Relaxed structures: Pnma Sb2Se3(100) on Fm-3m KI(110)

3 cells of Sb2Se3(100) on 4 of KI(110), with [011] along [1-1-1]; the film is strained by +1.4% and −1.6% in the plane and +0.3% along its normal. The learned potential PET-MAD placed the film on the substrate, for up to three pairs of terminations. DFT then relaxed up to 6 Å on each side of the interface, with the rest of the substrate held and the rest of the film rigid, and the same atoms of each slab alone.

The interface (32 I, 32 K, 48 Sb and 72 Se atoms), relaxed in r2SCAN+rVV10:
184
Lattice="9.9177 7.0129 0 -9.9177 7.0129 0 0 0 57.6" pbc="T T F"
I -7.434 7.013 7.284
I -2.475 7.013 7.284
I 2.484 7.013 7.284
I 7.442 7.013 7.284
K -2.479 3.503 7.397
K 2.48 3.503 7.397
K -2.479 10.516 7.397
K 2.48 10.516 7.397
K 0.004 0.001 9.705
I -4.959 3.508 9.748
I 0 3.509 9.748
I 4.958 3.508 9.748
K -4.955 7.014 9.705
K 0.004 7.014 9.705
K 4.963 7.014 9.705
I 0 10.521 9.748
K -2.479 3.506 12.224
K 2.479 3.506 12.224
I -7.438 7.013 12.224
I -2.479 7.013 12.224
I 2.479 7.013 12.224
I 7.438 7.013 12.224
K -2.479 10.519 12.224
K 2.479 10.519 12.224
K 0 0 14.703
I -4.959 3.506 14.703
I 0 3.506 14.703
I 4.959 3.506 14.703
K -4.959 7.013 14.703
K 0 7.013 14.703
K 4.959 7.013 14.703
I 0 10.519 14.703
K -2.479 3.506 17.183
K 2.479 3.506 17.183
I -7.438 7.013 17.183
I -2.479 7.013 17.183
I 2.479 7.013 17.183
I 7.438 7.013 17.183
K -2.479 10.519 17.183
K 2.479 10.519 17.183
K 0 0 19.662
I -4.959 3.506 19.662
I 0 3.506 19.662
I 4.959 3.506 19.662
K -4.959 7.013 19.662
K 0 7.013 19.662
K 4.959 7.013 19.662
I 0 10.519 19.662
K -2.345 3.488 22.125
I -2.425 6.981 22.13
I 7.363 7.022 22.099
K -2.605 10.504 22.106
K 2.501 10.481 22.143
I -7.445 7.019 22.177
I 2.52 6.958 22.227
K 2.441 3.488 22.298
I -0.132 10.087 24.283
I -4.759 4.015 24.375
K -0.13 13.585 24.369
K -4.887 7.366 24.486
I 4.941 3.695 24.739
K 0.056 6.734 24.663
K 5.016 7.178 24.679
I -0.082 3.167 24.939
Se 7.655 7.228 27.018
Se 1.105 11.956 27.091
Se 4.275 9.424 27.208
Sb -2.925 2.737 27.823
Se -2.322 10.61 27.81
Sb -6.233 5.004 27.867
Sb 0.484 0.501 27.994
Se 4.219 5.953 27.964
Se 0.993 8.247 27.98
Se -0.164 3.21 29.028
Se -3.399 5.562 29.022
Se -6.757 7.863 29.016
Sb 6.641 5.751 29.085
Sb -0.022 10.421 29.126
Sb 3.347 8.11 29.328
Sb 2.793 3.844 30.005
Sb -0.523 6.147 30.027
Sb -3.8 8.527 29.977
Se 6.425 8.946 30.238
Se 3.113 11.271 30.269
Se -0.223 13.646 30.304
Se 5.268 3.833 31.089
Se -1.363 8.52 31.095
Se 1.918 6.073 31.203
Sb -4.078 4.623 31.342
Sb -0.796 2.284 31.377
Sb -7.368 6.973 31.396
Se -4.686 7.298 32.148
Se 1.937 2.575 32.172
Se -1.406 4.956 32.203
Se 6.885 6.106 33.106
Se 3.579 8.444 33.106
Se 0.273 10.782 33.106
Sb 4.205 5.838 33.892
Sb 0.899 8.176 33.892
Sb -2.407 10.514 33.892
Se 0.295 0.297 34.105
Se -3.011 2.635 34.105
Se -6.317 4.972 34.105
Se 1.447 5.429 34.99
Se -1.859 7.767 34.99
Se -5.165 10.104 34.99
Sb 7.786 7.381 35.282
Sb 4.48 9.719 35.282
Sb 1.174 12.056 35.282
Sb 1.774 2.394 35.965
Sb -1.532 4.731 35.965
Sb -4.837 7.069 35.965
Se 4.823 6.709 36.263
Se 1.517 9.046 36.263
Se -1.789 11.384 36.263
Se -0.633 2.494 37.167
Se -3.939 4.832 37.167
Se -7.244 7.17 37.167
Sb 5.363 3.951 37.372
Sb 2.057 6.288 37.372
Sb -1.249 8.626 37.372
Se 2.685 3.685 38.143
Se -0.621 6.023 38.143
Se -3.927 8.361 38.143
Se 7.644 7.196 39.118
Se 4.338 9.534 39.118
Se 1.032 11.871 39.118
Sb 0.405 0.448 39.91
Sb -2.901 2.786 39.91
Sb -6.207 5.123 39.91
Se 4.316 5.988 40.114
Se 1.01 8.326 40.114
Se -2.296 10.664 40.114
Se -0.146 3.189 41.014
Se -3.452 5.526 41.014
Se -6.758 7.864 41.014
Sb 6.74 5.916 41.291
Sb 3.434 8.254 41.291
Sb 0.128 10.591 41.291
Sb 2.833 3.884 41.994
Sb -0.473 6.222 41.994
Sb -3.779 8.559 41.994
Se 6.399 8.923 42.284
Se 3.094 11.261 42.284
Se -0.212 13.598 42.284
Se 5.246 3.794 43.181
Se 1.941 6.132 43.181
Se -1.365 8.469 43.181
Sb -0.754 2.323 43.392
Sb -4.06 4.66 43.392
Sb -7.366 6.998 43.392
Se 1.923 2.595 44.167
Se -1.383 4.933 44.167
Se -4.689 7.27 44.167
Se 6.885 6.106 45.14
Se 3.579 8.444 45.14
Se 0.273 10.782 45.14
Sb 4.192 5.803 45.964
Sb 0.886 8.14 45.964
Sb -2.42 10.478 45.964
Se 0.305 0.315 46.206
Se -3.001 2.653 46.206
Se -6.307 4.991 46.206
Se 1.448 5.43 47.049
Se -1.858 7.767 47.049
Se -5.164 10.105 47.049
Sb 7.74 7.321 47.328
Sb 4.434 9.659 47.328
Sb 1.128 11.996 47.328
Sb 1.644 2.208 48.179
Sb -1.662 4.546 48.179
Sb -4.967 6.884 48.179
Se 4.853 6.737 48.285
Se 1.547 9.075 48.285
Se -1.759 11.412 48.285
Se -0.702 2.398 49.441
Sb 5.3 3.878 49.436
Se -4.008 4.736 49.441
Sb 1.994 6.216 49.436
Se -7.313 7.074 49.441
Sb -1.312 8.554 49.436
Se 2.686 3.684 50.291
Se -0.62 6.022 50.291
Se -3.925 8.359 50.291

The strained slab of Pnma Sb2Se3(100) alone (48 Sb and 72 Se atoms), relaxed in r2SCAN+rVV10:
120
Lattice="9.9177 7.0129 0 -9.9177 7.0129 0 0 0 38.4" pbc="T T F"
Se 7.668 7.191 7.586
Se 4.362 9.528 7.587
Se 1.056 11.866 7.586
Sb 0.363 0.367 8.441
Sb -2.944 2.705 8.442
Sb -6.249 5.045 8.441
Se 4.287 5.914 8.431
Se 0.982 8.252 8.43
Se -2.325 10.59 8.429
Se -0.107 3.205 9.575
Se -3.413 5.543 9.575
Se -6.719 7.879 9.574
Sb 6.634 5.726 9.687
Sb 3.328 8.065 9.687
Sb 0.02 10.4 9.687
Sb 2.804 3.821 10.527
Sb -0.502 6.155 10.528
Sb -3.808 8.495 10.528
Se 6.42 8.931 10.824
Se 3.115 11.268 10.822
Se -0.191 13.608 10.823
Se 5.281 3.814 11.639
Se 1.975 6.151 11.639
Se -1.331 8.488 11.638
Sb -0.746 2.297 11.912
Sb -4.052 4.634 11.912
Sb -7.358 6.972 11.912
Se 1.952 2.609 12.717
Se -1.355 4.947 12.719
Se -4.66 7.285 12.718
Se 6.895 6.101 13.653
Se 3.589 8.439 13.653
Se 0.283 10.776 13.653
Sb 4.214 5.833 14.438
Sb 0.908 8.171 14.438
Sb -2.397 10.508 14.438
Se 0.305 0.292 14.651
Se -3.001 2.629 14.651
Se -6.307 4.967 14.651
Se 1.457 5.424 15.537
Se -1.849 7.761 15.537
Se -5.155 10.099 15.537
Sb 7.796 7.376 15.829
Sb 4.49 9.713 15.829
Sb 1.184 12.051 15.829
Sb 1.784 2.388 16.512
Sb -1.522 4.726 16.512
Sb -4.828 7.063 16.512
Se 4.833 6.703 16.81
Se 1.527 9.041 16.81
Se -1.779 11.378 16.81
Se -0.623 2.489 17.713
Se -3.929 4.827 17.713
Se -7.235 7.164 17.713
Sb 5.373 3.946 17.919
Sb 2.067 6.283 17.919
Sb -1.239 8.621 17.919
Se 2.694 3.68 18.69
Se -0.612 6.018 18.69
Se -3.918 8.355 18.69
Se 7.654 7.191 19.665
Se 4.348 9.528 19.665
Se 1.042 11.866 19.665
Sb 0.415 0.443 20.456
Sb -2.891 2.78 20.456
Sb -6.197 5.118 20.456
Se 4.325 5.983 20.66
Se 1.02 8.321 20.66
Se -2.286 10.658 20.66
Se -0.136 3.183 21.561
Se -3.442 5.521 21.561
Se -6.748 7.858 21.561
Sb 6.75 5.911 21.838
Sb 3.444 8.248 21.838
Sb 0.138 10.586 21.838
Sb 2.842 3.878 22.541
Sb -0.464 6.216 22.541
Sb -3.77 8.554 22.541
Se 6.409 8.918 22.831
Se 3.103 11.255 22.831
Se -0.203 13.593 22.831
Se 5.256 3.789 23.728
Se 1.95 6.126 23.728
Se -1.356 8.464 23.728
Sb -0.744 2.317 23.938
Sb -4.05 4.655 23.938
Sb -7.356 6.993 23.938
Se 1.933 2.59 24.713
Se -1.373 4.927 24.713
Se -4.679 7.265 24.713
Se 6.895 6.101 25.686
Se 3.589 8.439 25.686
Se 0.283 10.776 25.686
Sb 4.202 5.797 26.511
Sb 0.896 8.135 26.511
Sb -2.41 10.473 26.511
Se 0.315 0.31 26.752
Se -2.991 2.647 26.752
Se -6.297 4.985 26.752
Se 1.458 5.424 27.596
Se -1.848 7.762 27.596
Se -5.154 10.099 27.596
Sb 7.75 7.316 27.874
Sb 4.444 9.653 27.874
Sb 1.138 11.991 27.874
Sb 1.654 2.203 28.726
Sb -1.652 4.541 28.726
Sb -4.958 6.878 28.726
Se 4.863 6.732 28.832
Se 1.557 9.069 28.832
Se -1.749 11.407 28.832
Se -0.692 2.393 29.987
Sb 5.31 3.873 29.982
Se -3.998 4.731 29.987
Sb 2.004 6.211 29.982
Se -7.304 7.068 29.987
Sb -1.302 8.548 29.982
Se 2.696 3.679 30.838
Se -0.61 6.016 30.838
Se -3.916 8.354 30.838
